Relaxed crystal structures

PbO (P-43m), relaxed in r2SCAN:
{"group": "P-43m", "cell": {"a": 5.591}, "sites": [["Pb", "4e", 0.2335, 0.2335, 0.2335], ["O", "1a", 0, 0, 0], ["O", "3d", 0.5, 0, 0]]}

PbO (Pnma), relaxed in r2SCAN:
{"group": "Pnma", "cell": {"a": 12.481, "b": 3.521, "c": 3.656}, "sites": [["Pb", "4c", 0.1399, 0.25, 0.243], ["O", "4c", 0.3145, 0.25, 0.1301]]}
